Relaxed structures from a DFT study of these cases:
- bis(cyclopentadienyl)cobalt adsorbed on a full inhibitor layer of (dimethylamino)trimethylsilane (bound by SiMe3(NMe2) + H* → SiC3H9* + C2H7N; 0.7 per nm²) on methylated amorphous SiO2 (a model of SiOCH), with 2.8 Si-CH3 and 1.4 OH per nm²
- the reaction O-H* + CoCp2 → O-Co(C5H5)* + CpH (CoCp2 = bis(cyclopentadienyl)cobalt) at a full inhibitor layer of (dimethylamino)trimethylsilane (bound by SiMe3(NMe2) + H* → SiC3H9* + C2H7N; 0.7 per nm²) on methylated amorphous SiO2 (a model of SiOCH), with 2.8 Si-CH3 and 1.4 OH per nm²
- the reaction O-[C3H9Si]* + CoCp2 → O-Co(C5H5)* + [C3H9Si]C5H5 (CoCp2 = bis(cyclopentadienyl)cobalt) at a full inhibitor layer of (dimethylamino)trimethylsilane (bound by SiMe3(NMe2) + H* → SiC3H9* + C2H7N; 0.7 per nm²) on methylated amorphous SiO2 (a model of SiOCH), with 2.8 Si-CH3 and 1.4 OH per nm²

They can include metastable forms and reference structures, such as a clean host or a free molecule. Learned potentials proposed many of the starting structures, and made any amorphous part.

A slab (C17CoH38O56Si30, net moment 1 μB), relaxed in r2SCAN+rVV10 with the first 34 atoms held:
142
Lattice="12.0481 0 0 -0.1842 12.0409 0 0 0 30" pbc="T T F"
H 6.495 8.504 6
H 1.397 2.37 6.221
H 5.891 4.253 6.189
H 11.44 11.547 6.235
O 0.269 11.591 6.618
O 0.771 2.226 6.933
O 8.161 3.645 7.092
H 10.633 4.226 7.212
Si 6.606 3.958 7.436
Si 6.571 8.685 7.449
Si 0.771 0.764 7.654
O 7.192 10.182 7.744
H 2.94 4.14 7.884
Si 9.444 3.98 8.027
O 5.941 2.668 8.148
O 7.549 7.546 8.092
O 5.076 8.57 8.086
O 2.237 0.405 8.21
O 6.488 5.182 8.481
O 9.145 0.083 8.704
O 11.695 0.874 8.784
O 9.067 5.368 8.81
O 3.884 10.753 8.875
O 9.703 2.679 8.951
Si 7.654 6.183 8.968
Si 7.948 10.878 9.001
Si 3.326 0.06 9.346
Si 10.2 1.178 9.301
Si 4.285 9.267 9.312
O 8.806 9.659 9.647
O 2.968 8.441 9.835
O 6.863 11.426 10.101
O 5.329 9.28 10.562
O 2.308 11.819 10.685
Si 3.023 4.294 9.333
O 3.055 5.892 9.451
O 4.483 1.156 9.664
Si 5.38 2.507 9.678
O 4.384 3.728 9.999
O 1.795 3.633 10.166
O 7.291 6.47 10.508
Si 2.86 7.016 10.562
O 6.551 2.625 10.827
O 10.32 1.072 10.907
O 1.409 6.779 11.241
Si 9.184 9.478 11.216
O 10.657 10.042 11.458
O 11.733 3.203 11.584
O 4.127 7.033 11.588
Si 1.298 3.316 11.679
O 9.01 7.961 11.726
Si 7.079 11.466 11.714
O 9.07 3.117 11.938
Si 7.663 7.084 11.943
Si 4.964 8.399 11.916
Si 10.487 2.263 11.996
Si 1.995 0.314 12.118
O 7.948 0.829 12.055
Si 7.595 2.392 12.059
O 8.136 10.325 12.1
O 2.013 1.946 12.209
O 0.286 11.897 12.278
O 6.4 7.955 12.514
O 1.643 4.587 12.659
Si 1.119 6.135 12.702
Si 11.449 10.636 12.731
O 5.834 11.319 12.739
O 3.99 9.251 12.881
O 7.961 5.927 13.005
O 0.386 9.412 13.128
O 11.629 6.212 13.225
O 2.7 11.601 13.24
O 10.795 1.749 13.488
O 7.086 2.708 13.571
H 9.247 3.881 13.748
O 1.889 7.166 13.713
Si 3.329 10.285 13.945
O 10.443 11.187 13.881
Si 1.124 8.516 14.251
Si 5.926 11.251 14.402
Si 8.471 5.764 14.543
H 6.978 9.087 14.452
Si 10.378 0.625 14.61
O 9.205 4.307 14.617
H 8.191 10.333 14.699
O 8.784 0.907 14.812
Si 11.235 6.578 14.798
Si 7.431 1.804 14.928
O 9.641 6.862 14.88
O 2.25 9.488 14.871
O 4.479 10.76 14.95
O 6.24 0.7 15.005
C 7.178 10.034 14.952
H 3.199 1.281 15.184
O -0.046 7.978 15.229
H 1.426 1.189 15.341
H 6.224 5.391 15.43
H 11.567 4.282 15.628
H 2.27 2.703 15.659
C 7.074 6.015 15.707
H 6.756 7.059 15.659
C 2.337 1.616 15.764
H 9.835 9.849 15.844
H 0.937 5.32 15.86
C 11.892 5.282 15.906
O 11.181 0.723 15.973
H 7.096 9.873 16.028
C 7.38 2.735 16.51
H 6.468 3.322 16.611
H 8.241 3.385 16.631
H 7.348 5.797 16.74
H 11.602 5.475 16.94
C 9.98 10.062 16.889
H -0.029 9.236 17.221
H 7.386 1.994 17.315
H 1.632 10.816 17.3
H 3.389 10.933 17.331
Si 2.546 1.126 17.546
H 8.079 11.083 17.517
H 4.963 1.562 17.614
H 10.436 3.523 17.589
H 0.994 3.804 17.567
C 11.151 9.729 17.622
Co 10.8 11.866 17.608
C 9.052 10.696 17.774
C 2.471 11.32 17.781
C 11.154 2.849 18.032
C 0.448 2.993 18.022
H 4.085 3.006 18.118
C 4.112 1.916 18.201
C 1.109 1.816 18.636
C 10.804 1.619 18.713
H 2.467 11.053 18.841
C 10.986 10.205 18.93
C 12 0.954 19.048
C 9.685 10.809 19.026
H 9.839 1.471 19.181
H 4.295 1.663 19.248
H 1.661 2.096 19.548
H 11.71 10.133 19.726
H 0.061 0.296 19.897
H 9.276 11.279 19.908

A slab (C9CoH24O56Si29, net moment 3 μB), relaxed in r2SCAN+rVV10 with the first 34 atoms held:
119
Lattice="12.0481 0 0 -0.1842 12.0409 0 0 0 30" pbc="T T F"
H 6.495 8.504 6
H 1.397 2.37 6.221
H 5.891 4.253 6.189
H 11.44 11.547 6.235
O 0.269 11.591 6.618
O 0.771 2.226 6.933
O 8.161 3.645 7.092
H 10.633 4.226 7.212
Si 6.606 3.958 7.436
Si 6.571 8.685 7.449
Si 0.771 0.764 7.654
O 7.192 10.182 7.744
H 2.94 4.14 7.884
Si 9.444 3.98 8.027
O 5.941 2.668 8.148
O 7.549 7.546 8.092
O 5.076 8.57 8.086
O 2.237 0.405 8.21
O 6.488 5.182 8.481
O 9.145 0.083 8.704
O 11.695 0.874 8.784
O 9.067 5.368 8.81
O 3.884 10.753 8.875
O 9.703 2.679 8.951
Si 7.654 6.183 8.968
Si 7.948 10.878 9.001
Si 3.326 0.06 9.346
Si 10.2 1.178 9.301
Si 4.285 9.267 9.312
O 8.806 9.659 9.647
O 2.968 8.441 9.835
O 6.863 11.426 10.101
O 5.329 9.28 10.562
O 2.308 11.819 10.685
Si 3.019 4.3 9.333
O 3.009 5.895 9.472
O 4.471 1.166 9.663
Si 5.37 2.514 9.673
O 4.39 3.749 9.988
O 1.812 3.604 10.164
O 7.298 6.466 10.513
Si 2.848 7.025 10.584
O 6.532 2.621 10.823
O 10.324 1.085 10.902
Si 9.204 9.478 11.212
O 1.409 6.792 11.303
O 11.729 3.258 11.533
O 10.682 10.024 11.475
O 4.134 7.034 11.586
Si 1.296 3.319 11.675
O 9.019 7.963 11.717
Si 7.096 11.466 11.714
Si 10.466 2.332 11.926
O 9.041 3.157 11.855
Si 7.672 7.089 11.948
Si 4.971 8.401 11.918
Si 7.586 2.411 12.044
Si 1.999 0.297 12.127
O 7.936 0.843 12.069
O 8.174 10.344 12.095
O 1.974 1.934 12.226
O 0.307 11.847 12.323
O 6.41 7.965 12.517
O 1.673 4.576 12.665
O 5.864 11.262 12.741
Si 1.149 6.128 12.767
Si 11.427 10.618 12.78
O 3.98 9.245 12.873
O 7.988 5.949 13.022
O 0.294 9.377 13.27
O 2.734 11.613 13.251
O 10.757 1.83 13.414
O 11.688 6.137 13.37
O 7.105 2.754 13.556
H 9.248 3.89 13.784
O 1.919 7.177 13.76
O 10.392 11.247 13.866
Si 3.355 10.281 13.953
Si 1.127 8.499 14.346
Si 5.977 11.239 14.405
Si 10.375 0.708 14.53
Si 8.485 5.785 14.566
O 9.188 4.31 14.651
H 7.075 9.099 14.686
H 8.28 10.38 14.727
O 6.259 0.716 14.928
O 8.819 1.015 14.876
H 3.508 1.407 14.859
Si 7.418 1.853 14.925
Si 11.261 6.528 14.933
O 9.672 6.857 14.923
O 2.267 9.508 14.888
O 4.528 10.733 14.944
C 7.275 10.11 15.042
H 6.228 5.423 15.432
O 0.031 7.896 15.372
H 2.338 3.729 15.475
H 11.519 4.213 15.746
C 7.077 6.047 15.714
H 6.76 7.09 15.664
O 11.319 0.852 15.797
C 3.068 1.658 15.81
C 2.449 2.887 16.142
C 11.76 5.209 16.116
H 7.237 10.106 16.134
H 0.785 5.279 16.303
Co 0.9 1.349 16.363
C 7.231 2.763 16.506
H 6.287 3.308 16.542
H 8.052 3.445 16.707
H 7.34 5.829 16.75
C 2.981 0.801 16.932
H 3.157 11.825 16.972
H 11.251 5.348 17.073
H 7.202 2.009 17.297
C 1.984 2.8 17.487
C 2.313 1.502 17.974
H 1.475 3.575 18.039
H 2.097 1.12 18.96
